Relaxed point defects in Ba4Ti3O10 (Fmm2)

Each is one defect in a periodic cell, named by the atoms that it adds and removes. Nearby atoms may have rearranged, and its site needn't be the most stable one. Unless it was free, the lattice is the bulk crystal's, which may come from another functional.

One interstitial Zn atom (Ba20O50Ti15Zn, charge +2), loosely relaxed in r2SCAN:
86
Lattice="8.5529 0 2.8616 -2.851 0 8.5847 -2.851 -14.5815 0" pbc="T T T"
O 1.443 -14.578 1.522
O 1.445 -10.58 1.546
O -1.412 -10.517 1.485
O 1.4 -3.973 1.501
O 1.41 -0.006 1.523
Ti -2.848 -14.562 2.774
Ti -2.846 -10.588 2.754
Ba 2.824 -5.901 2.84
Ti 5.628 -3.99 2.791
Ti 0.001 -3.93 2.807
Ti 5.683 -0.008 2.786
O -2.816 -12.597 2.919
Ba 0.003 -12.604 2.875
Ba 5.71 -12.622 2.868
Ti 2.861 -10.61 2.858
Ba 0.013 -8.685 2.882
Ba 5.748 -8.697 2.871
O 0.005 -5.89 2.93
Ba 2.845 -1.967 2.858
O 5.66 -1.99 2.918
O 2.813 -12.604 2.974
O 2.886 -8.665 2.979
O 5.644 -5.919 2.978
O 0.015 -1.967 2.955
O -1.39 -10.576 4.378
O 4.298 -10.623 4.375
O 1.363 -10.497 4.448
O -1.432 -3.98 4.412
O 4.28 -3.965 4.385
O 1.525 -3.926 4.359
O 7.125 -3.923 4.438
O -1.456 -0.004 4.4
O 1.475 -0.005 4.406
O 4.247 -0.006 4.404
O 7.161 -0.006 4.394
Ba -3.013 -8.832 5.571
Ba 0.181 -5.754 5.572
Ba -2.851 -12.642 5.713
Ba 2.842 -12.616 5.726
Ti -0.058 -10.636 5.718
Ti 2.91 -3.992 5.652
Ba 0.023 -1.953 5.726
Ba 5.713 -1.961 5.74
Ti 2.862 -0.034 5.653
O -0.003 -12.555 5.798
Ba 2.817 -8.69 5.756
O 5.665 -8.668 5.75
O 2.894 -5.919 5.769
Ba 5.713 -5.89 5.792
O 2.883 -1.982 5.847
O -0.22 -8.459 6.018
O -2.628 -6.115 6.012
O -1.424 -10.652 7.245
O 4.214 -10.667 7.203
O -4.215 -10.601 7.247
Zn -1.431 -7.28 7.214
O -1.428 -3.931 7.24
O -1.454 -14.577 7.266
O 1.459 -14.577 7.267
O 1.443 -10.617 7.265
O 4.349 -4.087 7.293
O 1.386 -4.014 7.27
O -1.388 -0.015 7.26
O -2.628 -8.442 8.432
O -0.218 -6.111 8.437
Ti 2.85 -14.566 8.511
Ti -2.811 -10.65 8.5
Ti 2.846 -10.641 8.514
Ti -0.054 -3.976 8.492
Ti 0.001 -0.029 8.514
Ba 0.001 -12.64 8.616
Ba 2.859 -5.904 8.591
Ti 5.753 -3.951 8.578
Ba -2.885 -1.956 8.596
Ba 2.855 -1.99 8.594
O -2.845 -12.563 8.662
O 2.856 -12.63 8.683
O 2.856 -8.702 8.669
O 0.003 -2.009 8.651
O 5.696 -2.035 8.667
Ba 0.164 -8.846 8.794
Ba -3.048 -5.74 8.785
O 1.397 -4.071 10.073
O 4.212 -4.007 10.108
O 4.241 -0.006 10.125
O 1.429 -10.656 10.168

One interstitial Zn atom (Ba40O100Ti30Zn), relaxed in r2SCAN:
171
Lattice="-11.4039 0 -5.7231 5.702 0 -11.4463 0 -14.5815 -2.8616" pbc="T T T"
O -4.309 -14.57 -18.493
O -4.315 -10.626 -18.498
Ti -5.705 -14.564 -17.227
Ba -2.856 -12.602 -17.154
Ti -5.697 -10.578 -17.226
Ba -5.71 -1.95 -17.155
O -5.709 -12.609 -17.069
Ba -2.844 -8.708 -17.127
O -5.706 -8.645 -17.095
Ba -5.722 -5.874 -17.125
O -7.156 -10.61 -15.662
O -4.254 -10.592 -15.642
O -1.447 -10.602 -15.631
O 1.442 -10.614 -15.618
O -4.296 -3.953 -15.643
O -1.409 -3.976 -15.629
Ti -2.851 -14.57 -14.365
Ti -5.703 -3.954 -14.383
Ba -5.703 -12.613 -14.283
Ba -0.008 -12.621 -14.276
Ti -2.876 -10.578 -14.327
Ti 2.846 -10.594 -14.34
Ba -5.712 -8.704 -14.292
Ba -0.004 -8.703 -14.273
O -5.683 -5.917 -14.267
Ba -2.834 -5.874 -14.295
Ti 0.003 -4.001 -14.345
Ba -2.85 -1.952 -14.283
O -2.847 -12.611 -14.225
O 2.852 -12.606 -14.213
O 2.849 -8.653 -14.229
O -2.854 -8.644 -14.214
O -0.005 -5.938 -14.216
O -5.71 -1.982 -14.223
O 0.002 -1.979 -14.221
O -7.105 -10.598 -12.794
O -4.28 -10.634 -12.803
O -1.401 -10.6 -12.78
O 1.404 -10.603 -12.788
O 4.298 -10.6 -12.79
O -7.15 -3.989 -12.789
O -1.413 -3.971 -12.779
O 1.446 -3.986 -12.786
O 4.233 -3.971 -12.792
O -4.191 -3.933 -12.812
O -7.156 -0.013 -12.772
O -4.25 -0.011 -12.766
O -1.458 -0.009 -12.77
O 1.453 -0.004 -12.766
Ba -8.739 -8.791 -11.621
Ba -5.515 -5.799 -11.605
Ti 0.005 -10.598 -11.499
Ti -5.71 -10.543 -11.492
O -5.585 -8.656 -11.477
O -8.673 -5.938 -11.48
Ti -8.551 -4.055 -11.488
Ti -2.791 -3.962 -11.488
Ti 2.839 -3.994 -11.495
Ti 2.848 -0.004 -11.503
Ba -8.547 -12.612 -11.436
Ba -2.865 -12.618 -11.433
O -0.002 -12.609 -11.362
Ba 2.849 -12.63 -11.439
Ba -2.842 -8.713 -11.411
O 0.005 -8.656 -11.361
Ba 2.849 -8.701 -11.427
O -2.816 -5.924 -11.383
Ba 0.006 -5.89 -11.416
O 2.853 -5.934 -11.369
Ba -5.701 -1.978 -11.421
Ba 0.009 -1.967 -11.421
O 2.843 -1.984 -11.353
O -5.714 -12.605 -11.346
O -8.547 -1.987 -11.345
O -2.832 -1.983 -11.343
O 1.447 -10.621 -9.951
Zn -7.131 -7.304 -9.963
O -9.952 -10.596 -9.935
O -4.233 -10.604 -9.903
O -1.433 -10.618 -9.92
O -7.14 -10.485 -9.929
O -7.124 -4.101 -9.928
O -4.306 -3.993 -9.928
O -1.394 -3.99 -9.924
O 1.404 -3.995 -9.924
O 4.303 -3.973 -9.935
O -7.109 0.001 -9.914
O -4.312 -0.004 -9.911
O -1.402 -0.002 -9.907
O 1.393 -0.009 -9.908
O 4.303 0 -9.906
Ti 2.848 -10.631 -8.682
Ti -8.553 -14.553 -8.648
Ba -5.702 -12.606 -8.573
Ba 0.008 -12.64 -8.581
Ti -2.809 -10.635 -8.626
Ti -8.547 -10.534 -8.644
Ba -0.019 -8.714 -8.582
Ba -2.844 -5.883 -8.568
Ba 2.857 -5.883 -8.567
Ti -5.714 -4.046 -8.641
Ti 0.019 -4.009 -8.612
Ba -8.554 -1.979 -8.569
Ba -2.862 -1.985 -8.57
Ba 2.845 -1.979 -8.561
Ti -5.711 -0.004 -8.646
Ti -0.008 -0.015 -8.644
O -8.538 -12.594 -8.514
O -2.84 -12.611 -8.503
O 2.853 -12.603 -8.512
O -2.81 -8.67 -8.475
O 2.827 -8.668 -8.55
O 0.008 -5.946 -8.5
O -5.726 -1.991 -8.514
O -0.01 -1.986 -8.503
Ba -5.503 -8.802 -8.354
O -8.655 -8.661 -8.396
O -5.607 -5.925 -8.395
Ba -8.753 -5.783 -8.358
O -4.315 -14.575 -7.05
O 1.342 -10.66 -7.1
O -1.42 -10.637 -7.064
O -1.459 -3.999 -7.059
O 1.43 -3.957 -7.078
O -1.459 -0.015 -7.052
O -7.099 -14.569 -7.048
O -4.275 -10.657 -6.995
O -7.084 -10.603 -7.04
O -7.181 -3.98 -7.043
O -4.251 -3.963 -7.047
O -9.994 -3.93 -7
O -9.949 -0.003 -7.049
O -7.16 -0.005 -7.05
O -4.251 -0.011 -7.049
O 1.454 -0.016 -7.046
Ti -0.046 -10.629 -5.775
Ti -2.872 -4.013 -5.777
Ti -2.855 -0.026 -5.79
Ti 2.858 -0.036 -5.784
Ba -2.865 -12.631 -5.698
Ti -5.71 -10.627 -5.706
Ba -2.846 -8.714 -5.675
O -0.034 -8.672 -5.67
Ba -5.722 -5.878 -5.686
Ba -0.017 -5.882 -5.695
Ti -8.565 -3.948 -5.72
Ba -5.709 -1.975 -5.72
Ba 0.002 -1.985 -5.713
O -5.714 -12.612 -5.604
O -0.014 -12.612 -5.619
O -5.683 -8.659 -5.606
O -8.58 -5.921 -5.608
O -2.867 -5.944 -5.638
O -8.547 -1.97 -5.612
O -2.851 -1.979 -5.624
O -1.458 -10.609 -4.207
O -4.309 -3.99 -4.196
O -1.427 -3.982 -4.194
O 1.37 -3.989 -4.183
O -1.398 -0.003 -4.185
O 1.392 -0.001 -4.18
Ti -0.06 -3.969 -2.906
Ti -5.711 -0.012 -2.923
Ti -0.006 -0.005 -2.925
Ba 0.004 -12.606 -2.845
Ba -0.01 -8.706 -2.848
Ba -2.865 -5.892 -2.835
O -0.049 -5.926 -2.757
Ba -2.87 -1.965 -2.847
O -0.02 -1.982 -2.775
O -1.46 -0.007 -1.32
